Relaxed crystal structures

Nb4Pd (Fmmm), relaxed in r2SCAN+rVV10:
{"group": "Fmmm", "cell": {"a": 3.386, "b": 4.42, "c": 22.897}, "sites": [["Pd", "4a", 0, 0, 0], ["Nb", "8i", 0, 0, 0.1975], ["Nb", "8i", 0, 0, 0.4054]]}

Nb8Pd (Fmmm), relaxed in r2SCAN+rVV10:
{"group": "Fmmm", "cell": {"a": 3.35, "b": 4.452, "c": 42.167}, "sites": [["Pd", "4a", 0, 0, 0], ["Nb", "8i", 0, 0, 0.1074], ["Nb", "8i", 0, 0, 0.2216], ["Nb", "8i", 0, 0, 0.3356], ["Nb", "8i", 0, 0, 0.4483]]}

Nb8Pd (Fmmm), relaxed in PBEsol:
{"group": "Fmmm", "cell": {"a": 3.327, "b": 4.444, "c": 41.754}, "sites": [["Pd", "4a", 0, 0, 0], ["Nb", "8i", 0, 0, 0.1078], ["Nb", "8i", 0, 0, 0.2216], ["Nb", "8i", 0, 0, 0.3353], ["Nb", "8i", 0, 0, 0.4479]]}

Nb9Pd (Cmmm), relaxed in r2SCAN+rVV10:
{"group": "Cmmm", "cell": {"a": 3.348, "b": 4.46, "c": 23.442}, "sites": [["Pd", "2a", 0, 0, 0], ["Nb", "4l", 0, 0.5, 0.093], ["Nb", "4k", 0, 0, 0.193], ["Nb", "4l", 0, 0.5, 0.2952], ["Nb", "4k", 0, 0, 0.3978], ["Nb", "2c", 0.5, 0, 0.5]]}
